Relaxed structures: ScPd

The outermost plane of Sc on both faces of a (110) film of ScPd was replaced by Y, Zr or Hf. The film has 12 atoms in its cell. They relaxed, at the in-plane lattice that an earlier step gave it.

A (110) film of ScPd, about 9 Å thick, relaxed in PBEsol (our DFT code):
12
Lattice="4.4443 0 0 0 5.178 0 0 0 21.5714" pbc="T T F"
Sc 3.333 4.013 6.7
Pd 3.333 1.539 7.588
Pd 1.111 5.008 7.867
Sc 1.111 2.485 8.784
Sc 3.333 4.977 9.654
Pd 3.333 2.43 10.525
Pd 1.111 0.77 11.046
Sc 1.111 3.401 11.917
Sc 3.333 0.714 12.787
Pd 3.333 3.369 13.704
Pd 1.111 1.66 13.983
Sc 1.111 4.365 14.872

A (110) film of ScPd, about 9 Å thick, relaxed in r2SCAN (VASP):
12
Lattice="4.4443 0 0 0 5.178 0 0 0 21.5714" pbc="T T F"
Sc 3.333 3.981 6.585
Pd 3.333 1.512 7.479
Pd 1.111 4.981 7.756
Sc 1.111 2.465 8.742
Sc 3.333 4.982 9.61
Pd 3.333 2.436 10.514
Pd 1.111 0.763 11.058
Sc 1.111 3.396 11.961
Sc 3.333 0.735 12.83
Pd 3.333 3.396 13.815
Pd 1.111 1.687 14.093
Sc 1.111 4.397 14.987

A (110) film of ScPd, about 9 Å thick, with Y for the outermost Sc, relaxed in PBEsol (our DFT code):
12
Lattice="4.4443 0 0 0 5.178 0 0 0 21.1716" pbc="T T F"
Y 3.333 4.05 6.285
Pd 3.333 1.573 7.406
Pd 1.111 5.06 7.695
Sc 1.111 2.519 8.605
Sc 3.333 4.975 9.445
Pd 3.333 2.432 10.337
Pd 1.111 0.768 10.835
Sc 1.111 3.402 11.726
Sc 3.333 0.681 12.567
Pd 3.333 3.318 13.477
Pd 1.111 1.626 13.765
Y 1.111 4.328 14.887

A (110) film of ScPd, about 9 Å thick, with Y for the outermost Sc, relaxed in r2SCAN (VASP):
12
Lattice="4.4443 0 0 0 5.178 0 0 0 21.1716" pbc="T T F"
Y 3.333 4.031 6.163
Pd 3.333 1.557 7.306
Pd 1.111 5.038 7.596
Sc 1.111 2.502 8.567
Sc 3.333 4.982 9.404
Pd 3.333 2.439 10.325
Pd 1.111 0.76 10.846
Sc 1.111 3.395 11.767
Sc 3.333 0.698 12.605
Pd 3.333 3.34 13.576
Pd 1.111 1.643 13.865
Y 1.111 4.347 15.009

A (110) film of ScPd, about 9 Å thick, with Zr for the outermost Sc, relaxed in PBEsol (our DFT code):
12
Lattice="4.4443 0 0 0 5.178 0 0 0 21.1716" pbc="T T F"
Zr 3.333 4.008 6.523
Pd 3.333 1.537 7.373
Pd 1.111 5.003 7.647
Sc 1.111 2.487 8.575
Sc 3.333 4.969 9.45
Pd 3.333 2.43 10.316
Pd 1.111 0.769 10.855
Sc 1.111 3.408 11.721
Sc 3.333 0.712 12.597
Pd 3.333 3.374 13.524
Pd 1.111 1.662 13.799
Zr 1.111 4.369 14.649

A (110) film of ScPd, about 9 Å thick, with Zr for the outermost Sc, relaxed in r2SCAN (VASP):
12
Lattice="4.4443 0 0 0 5.178 0 0 0 21.1716" pbc="T T F"
Zr 3.333 3.992 6.409
Pd 3.333 1.52 7.269
Pd 1.111 4.978 7.547
Sc 1.111 2.468 8.528
Sc 3.333 4.977 9.404
Pd 3.333 2.439 10.311
Pd 1.111 0.76 10.86
Sc 1.111 3.4 11.768
Sc 3.333 0.732 12.644
Pd 3.333 3.399 13.625
Pd 1.111 1.679 13.902
Zr 1.111 4.386 14.763

A (110) film of ScPd, about 9 Å thick, with Hf for the outermost Sc, relaxed in PBEsol (our DFT code):
12
Lattice="4.4443 0 0 0 5.178 0 0 0 21.1716" pbc="T T F"
Hf 3.333 4.024 6.561
Pd 3.333 1.548 7.352
Pd 1.111 5.02 7.634
Sc 1.111 2.504 8.583
Sc 3.333 4.973 9.454
Pd 3.333 2.433 10.324
Pd 1.111 0.767 10.848
Sc 1.111 3.404 11.717
Sc 3.333 0.696 12.589
Pd 3.333 3.358 13.537
Pd 1.111 1.651 13.819
Hf 1.111 4.353 14.611

A (110) film of ScPd, about 9 Å thick, with Hf for the outermost Sc, relaxed in r2SCAN (VASP):
12
Lattice="4.4443 0 0 0 5.178 0 0 0 21.1716" pbc="T T F"
Hf 3.333 3.99 6.461
Pd 3.333 1.517 7.228
Pd 1.111 4.978 7.523
Sc 1.111 2.47 8.531
Sc 3.333 4.979 9.41
Pd 3.333 2.44 10.313
Pd 1.111 0.76 10.858
Sc 1.111 3.398 11.762
Sc 3.333 0.73 12.641
Pd 3.333 3.399 13.649
Pd 1.111 1.682 13.944
Hf 1.111 4.387 14.711
